Relaxed structures from a DFT study of a free-standing 0.63 nm thick (110) film of RhAl (Pm-3m); 3 atomic layers

They can include metastable forms, forms that only their symmetry keeps from distorting, and reference structures, such as a clean host or a free molecule. Many lattices were held, and may come from another functional.

A film (3 Al and 3 Rh atoms), relaxed in PBEsol:
6
Lattice="2.9774 0 0 0 4.2107 0 0 0 19.2" pbc="T T F"
Al 1.489 2.105 7.46
Rh 0 0 7.589
Al 1.489 0 9.6
Rh 0 2.105 9.6
Rh 0 0 11.611
Al 1.489 2.105 11.74

A film (3 Al and 3 Rh atoms), relaxed in r2SCAN:
6
Lattice="2.9774 0 0 0 4.2107 0 0 0 19.2" pbc="T T F"
Al 1.489 2.105 7.464
Rh 0 0 7.578
Al 1.489 0 9.6
Rh 0 2.105 9.6
Rh 0 0 11.622
Al 1.489 2.105 11.736
